Relaxed crystal structures

Lu4Ru7Ge6 (Im-3m), relaxed in PBE:
{"group": "Im-3m", "cell": {"a": 8.294}, "sites": [["Lu", "8c", 0.25, 0.25, 0.25], ["Ru", "2a", 0, 0, 0], ["Ru", "12d", 0.25, 0, 0.5], ["Ge", "12e", 0.3134, 0, 0]]}

LuRuB4 (Cmmm), relaxed in PBE:
{"group": "Cmmm", "cell": {"a": 7.292, "b": 9.283, "c": 3.499}, "sites": [["Lu", "4i", 0, 0.3, 0], ["Ru", "4g", 0.1851, 0, 0], ["B", "4h", 0.3776, 0, 0.5], ["B", "8q", 0.2218, 0.159, 0.5], ["B", "4j", 0, 0.0921, 0.5]]}

LuRu2B6 (Immm), relaxed in PBE:
{"group": "Immm", "cell": {"a": 6.479, "b": 8.496, "c": 3.22}, "sites": [["Lu", "2a", 0, 0, 0], ["Ru", "4h", 0, 0.3398, 0.5], ["B", "4f", 0.154, 0.5, 0], ["B", "8n", 0.2424, 0.3101, 0]]}

LaRu2B6 (Immm), relaxed in PBE:
{"group": "Immm", "cell": {"a": 6.561, "b": 8.538, "c": 3.33}, "sites": [["La", "2a", 0, 0, 0], ["Ru", "4h", 0, 0.34, 0.5], ["B", "4f", 0.1421, 0.5, 0], ["B", "8n", 0.2357, 0.3072, 0]]}

Lu2Ru3B10 (P2/m), relaxed in PBE:
{"group": "P2/m", "cell": {"a": 5.787, "b": 3.442, "c": 7.451, "beta": 101.99}, "sites": [["Ru", "1a", 0, 0, 0], ["Ru", "2m", 0.1074, 0, 0.3646], ["Lu", "2m", 0.5674, 0, 0.2482], ["B", "2n", 0.3386, 0.5, 0.0056], ["B", "2n", 0.2145, 0.5, 0.2018], ["B", "2n", 0.8915, 0.5, 0.1921], ["B", "2n", 0.3566, 0.5, 0.4514], ["B", "2n", 0.8637, 0.5, 0.4228]]}

LuRuB4 (P-62m), relaxed in PBE:
{"group": "P-62m", "cell": {"a": 7.807, "c": 3.48}, "sites": [["Lu", "3f", 0.5543, 0, 0], ["Ru", "3f", 0.1973, 0, 0], ["B", "1b", 0, 0, 0.5], ["B", "2d", "1/3", "2/3", 0.5], ["B", "3g", 0.7827, 0, 0.5], ["B", "6k", 0.4102, 0.161, 0.5]]}

LuMoB4 (P-62m), relaxed in PBE:
{"group": "P-62m", "cell": {"a": 7.96, "c": 3.475}, "sites": [["Lu", "3f", 0.5525, 0, 0], ["Mo", "3f", 0.193, 0, 0], ["B", "1b", 0, 0, 0.5], ["B", "2d", "1/3", "2/3", 0.5], ["B", "3g", 0.7804, 0, 0.5], ["B", "6k", 0.4182, 0.1754, 0.5]]}
